Relaxed point defects in Mo2NaYO8 (I-4)

Each is one defect in a periodic cell, named by the atoms that it adds and removes. Nearby atoms may have rearranged, and its site needn't be the most stable one. Unless it was free, the lattice is the bulk crystal's, which may come from another functional.

Mo in place of one Na atom (Mo11Na4O40Y5, charge +5), loosely relaxed in r2SCAN:
60
Lattice="-7.7755 -2.5918 5.6246 -7.7755 -2.5918 -5.6246 2.5918 -7.7755 5.6246" pbc="T T T"
O -6.484 -4.336 -3.646
Y -5.152 -2.54 -2.915
Mo -7.774 -5.072 -2.699
O -8.542 -3.67 -1.773
O -6.896 -6.249 -1.708
O -11.136 -4.012 -1.083
O -9.68 -6.377 -0.973
O -4.439 -6.476 -0.931
O -6.271 -3.648 -0.706
Na -7.762 -7.819 0.011
Mo -5.242 -5.194 -0.026
Mo -10.38 -5.13 0.019
Mo -7.779 -2.594 -0.004
Na -2.551 -2.578 -0.022
O -8.833 -4.102 0.697
O -11.663 -5.931 0.923
O -3.946 -9.593 1.011
O -3.995 -4.495 0.965
O -1.244 -0.775 1.008
O -6.36 -5.953 1.076
O -4.118 -1.715 1.699
O -6.7 -3.355 1.765
O -11.47 -8.846 1.885
O -9.273 -6.7 1.886
O -6.481 -8.625 1.979
O -3.904 -7.056 2.066
O -1.283 -3.313 2.067
Y -7.813 -10.421 2.709
Mo -5.297 -2.589 2.69
Mo -10.371 -7.775 2.808
Y -2.594 -5.185 2.808
Mo -5.189 -7.889 2.923
Y -7.725 -5.217 2.906
O -4.464 -3.874 3.548
O -0.721 -6.492 3.55
O -9.519 -3.885 3.638
O -9.297 -8.872 3.729
O -11.442 -6.677 3.733
O -4.422 -9.289 3.853
O -6.066 -6.712 3.916
O -1.825 -8.95 4.538
O 1.818 -6.536 4.605
O -7.001 -3.833 4.607
O -3.283 -6.584 4.65
O -8.522 -6.483 4.694
O -6.695 -9.313 4.92
Na -10.41 -10.382 5.604
Mo -7.721 -7.766 5.599
Mo -2.585 -7.833 5.641
Na -5.199 -5.143 5.635
Mo -7.777 -2.593 5.62
O -4.13 -8.859 6.323
O -1.304 -7.031 6.548
O -8.97 -8.465 6.589
O -6.604 -7.008 6.702
O -8.841 -11.248 7.325
O -6.265 -9.604 7.39
Mo -7.665 -10.37 8.318
Y -5.236 -7.742 8.531
O -3.439 -9.073 9.261

Mo in place of one Na atom (Mo11Na4O40Y5, charge +4, atomic moments summing to 0.9 μB), loosely relaxed in r2SCAN:
60
Lattice="-7.7755 -2.5918 5.6246 -7.7755 -2.5918 -5.6246 2.5918 -7.7755 5.6246" pbc="T T T"
O -6.509 -4.356 -3.615
Y -5.159 -2.566 -2.846
Mo -7.763 -5.089 -2.631
O -6.92 -6.357 -1.748
O -8.524 -3.668 -1.661
O -11.137 -4.015 -1.058
O -4.429 -6.456 -0.99
O -9.685 -6.41 -0.984
O -6.157 -3.746 -0.823
Na -7.753 -7.842 0.008
Mo -10.377 -5.156 0.026
Mo -5.216 -5.192 -0.034
Mo -7.778 -2.593 -0.004
Na -2.531 -2.567 -0.018
O -8.931 -4.214 0.815
O -3.927 -9.641 1.022
O -6.356 -5.954 1.05
O -11.643 -5.941 0.981
O -3.962 -4.5 0.977
O -1.262 -0.727 1.019
O -6.701 -3.338 1.652
O -4.012 -1.737 1.741
O -11.52 -8.773 1.874
O -9.22 -6.777 1.873
O -6.456 -8.605 2.01
O -3.904 -7.103 2.099
O -1.283 -3.266 2.099
Mo -5.281 -2.578 2.624
Y -7.805 -10.394 2.779
Mo -10.37 -7.775 2.808
Y -7.751 -5.211 2.837
Y -2.594 -5.184 2.808
Mo -5.201 -7.873 2.992
O -0.674 -6.495 3.516
O -4.51 -3.874 3.518
O -9.539 -3.862 3.607
O -9.37 -8.924 3.742
O -11.366 -6.624 3.743
O -6.042 -6.605 3.876
O -4.439 -9.291 3.965
O -1.825 -8.946 4.566
O -8.533 -6.501 4.636
O -3.277 -6.55 4.64
O 1.865 -6.517 4.595
O -7.05 -3.851 4.595
O -6.808 -9.214 4.802
Na -10.433 -10.392 5.608
Mo -7.749 -7.767 5.59
Mo -2.586 -7.806 5.65
Na -5.21 -5.12 5.634
Mo -7.777 -2.592 5.62
O -4.033 -8.745 6.439
O -9.004 -8.458 6.6
O -1.322 -7.021 6.606
O -6.608 -7.008 6.674
O -6.262 -9.621 7.276
O -8.948 -11.226 7.364
Mo -7.681 -10.383 8.248
Y -5.211 -7.748 8.462
O -3.42 -9.097 9.231

Mo in place of one Y atom (Mo11Na5O40Y4, charge +3), loosely relaxed in r2SCAN:
60
Lattice="-7.7755 -2.5918 5.6246 -7.7755 -2.5918 -5.6246 2.5918 -7.7755 5.6246" pbc="T T T"
Mo -7.668 -5.203 -2.785
Y -5.183 -2.568 -2.817
O -6.669 -6.735 -2.145
O -8.58 -3.944 -1.935
O -5.982 -4.179 -1.184
O -9.554 -6.407 -1.017
O -11.192 -3.964 -1.018
Mo -5.221 -10.24 -0.051
Mo -5.153 -5.304 -0.054
Na -7.754 -2.614 -0.062
Mo -10.371 -5.184 -0.003
Na -2.594 -2.592 -0.001
Na -7.802 -7.796 0.05
O -3.873 -4.511 0.873
O -1.318 -0.671 0.873
O -3.928 -9.598 0.978
O -11.593 -6.001 1.01
O -6.447 -5.947 0.971
O -9.151 -4.363 1.01
O -9.372 -9.572 1.179
O -14.338 -6.94 1.806
O -6.406 -3.424 1.809
O -6.459 -8.619 1.893
O -9.129 -6.974 1.928
O -3.916 -6.931 1.894
O -1.137 -3.414 1.912
O -4.056 -1.772 1.917
O -11.923 -8.879 2.135
Y -7.757 -10.37 2.813
Mo -10.39 -7.885 2.778
Mo -5.187 -7.775 2.809
Y -7.784 -5.206 2.805
Y -2.618 -5.18 2.811
Mo -5.298 -2.577 2.844
O -4.343 -9.046 3.724
O -11.19 -6.64 3.707
O -6.031 -6.503 3.722
O -4.386 -3.839 3.689
O -9.548 -3.722 3.704
O -9.535 -8.991 3.811
O -0.836 -6.557 3.81
O -6.979 -3.583 4.438
O -12.237 -9.255 4.621
O -7.009 -9.035 4.643
O -3.359 -6.516 4.644
O 1.866 -6.289 4.627
O -1.923 -9.089 4.749
O -8.45 -6.461 4.743
Na -5.207 -5.166 5.568
Na -10.348 -10.341 5.677
Mo -2.72 -7.809 5.673
Mo -7.654 -7.742 5.668
O -4.081 -8.497 6.62
O -6.298 -7.05 6.617
O -8.774 -8.574 6.803
O -9.023 -11.167 7.554
O -6.223 -9.255 7.767
Mo -7.761 -10.255 8.399
Mo -5.182 -7.774 8.433
O -3.702 -8.81 9.104

Na in place of one Y atom (Mo24Na13O96Y11, charge -2), loosely relaxed in r2SCAN:
144
Lattice="7.7755 7.7755 5.6246 7.7755 -7.7755 -5.6246 -5.1837 5.1837 -11.2491" pbc="T T T"
O 1.337 -0.834 -15
Mo 2.592 0.001 -14.06
O 3.429 -1.276 -13.155
O 1.755 1.277 -13.157
O 6.951 1.286 -13.153
O 5.981 -1.244 -12.301
O -0.792 1.262 -12.296
O 4.424 1.256 -12.284
O 4.404 -3.922 -12.245
Mo 5.227 0.013 -11.273
Na 2.59 -2.542 -11.217
Na 2.589 2.543 -11.215
Na -2.577 2.587 -11.239
Na 7.78 2.599 -11.243
Mo -5.173 5.182 -11.248
O 4.035 -0.785 -10.298
O 1.15 0.788 -10.295
O 6.518 0.751 -10.286
O -1.253 4.43 -10.252
O 3.922 4.462 -10.277
O -3.909 5.942 -10.257
O 1.266 5.953 -10.255
O 6.452 5.952 -10.26
O 9.118 4.429 -10.249
O 4.053 1.836 -9.475
O 9.107 1.76 -9.363
O -1.259 6.945 -9.374
O 3.892 -3.441 -9.349
O 6.481 -1.751 -9.325
O -1.299 1.756 -9.322
O 1.293 3.444 -9.346
O 6.491 3.449 -9.349
O 3.919 6.941 -9.348
Mo 5.193 -2.615 -8.434
Na 2.605 0.001 -8.434
Y 7.757 -0.003 -8.448
Mo -0.004 2.613 -8.431
Mo 5.206 2.602 -8.439
Mo 10.368 2.597 -8.435
Y -2.581 5.186 -8.425
Y 2.598 5.164 -8.429
Y 7.776 5.19 -8.432
Mo 0 7.777 -8.437
Mo 5.183 7.788 -8.434
O 6.041 -3.9 -7.525
O 9.543 -1.328 -7.517
O 6.034 1.299 -7.527
O -0.854 3.898 -7.524
O 4.345 3.893 -7.547
O 9.526 3.862 -7.518
O 0.853 6.522 -7.52
O 6.011 6.504 -7.528
O 4.339 9.049 -7.504
O 4.43 -1.462 -7.395
O 0.759 1.46 -7.393
O 8.535 6.527 -6.662
O 7.026 -6.526 -6.627
O 8.549 -3.859 -6.618
O 1.81 -1.441 -6.579
O 7.062 -1.331 -6.595
O 8.541 1.317 -6.638
O 3.378 1.447 -6.577
O 7.011 3.846 -6.626
O 1.843 3.929 -6.588
O 3.362 6.536 -6.622
O 1.828 9.046 -6.626
Na 0.053 -0.005 -5.658
Na 5.132 0.001 -5.659
Mo 7.733 7.77 -5.65
Na 5.192 -5.184 -5.635
Mo 7.792 -2.604 -5.611
Na 10.363 -0.001 -5.626
Mo 2.579 2.637 -5.599
Mo 7.762 2.569 -5.641
Mo 12.936 2.602 -5.608
Na -0.014 5.195 -5.625
Na 5.17 5.177 -5.626
Mo 2.595 7.788 -5.627
O 9.033 3.303 -4.655
O 6.443 7.033 -4.662
O 6.518 -3.355 -4.625
O 3.842 -1.831 -4.588
O 9.051 -1.843 -4.61
O 1.337 1.831 -4.589
O 6.512 1.812 -4.629
O 11.686 1.821 -4.612
O -1.341 3.353 -4.622
O 3.839 3.389 -4.572
O 1.344 7.018 -4.63
O 3.843 8.554 -4.622
O 8.908 5.941 -3.856
O 9.042 -4.354 -3.745
O 1.311 -0.837 -3.714
O 6.509 -0.842 -3.734
O 11.694 -0.843 -3.736
O 3.87 0.839 -3.72
O 9.042 0.818 -3.733
O 6.47 4.33 -3.725
O 1.314 4.356 -3.721
O 3.855 6.038 -3.729
O 3.859 11.212 -3.733
Y 5.171 -2.592 -2.816
Y 10.362 -2.6 -2.799
Mo 2.593 0.001 -2.816
Mo 7.773 -0.008 -2.809
Mo 12.962 -0.005 -2.815
Y 0.005 2.59 -2.818
Y 5.185 2.6 -2.823
Y 10.362 2.613 -2.808
Mo 2.599 5.18 -2.813
Mo 7.755 5.178 -2.818
Y 5.207 7.781 -2.817
O 3.425 -1.256 -1.878
O 8.608 -1.276 -1.887
O 1.765 1.262 -1.876
O 6.939 1.263 -1.888
O 12.127 1.254 -1.888
O 3.434 3.924 -1.873
O 8.612 3.886 -1.925
O 6.924 6.474 -1.901
O 3.422 9.102 -1.89
O 5.946 -1.259 -1.001
O 11.133 -1.263 -1.007
O 4.433 1.262 -0.994
O 9.61 1.256 -1.013
O 5.946 3.927 -0.991
O 11.114 3.852 -0.968
O 4.418 6.446 -0.991
O 5.9 9.107 -0.967
Mo 5.194 0.001 0.002
Mo 10.379 0.007 -0.011
Na 2.602 2.593 0
Na 7.792 2.599 -0.005
Mo 10.377 5.141 0.024
Mo 5.187 5.19 0
O 3.929 4.427 1
O 9.109 4.392 1.046
O 6.444 5.948 1.002
O 6.45 3.431 1.888
O 11.641 3.42 1.885
O 6.452 8.608 1.89
Y 7.784 5.178 2.808
O 6.026 6.505 3.733
O 8.538 6.508 4.633
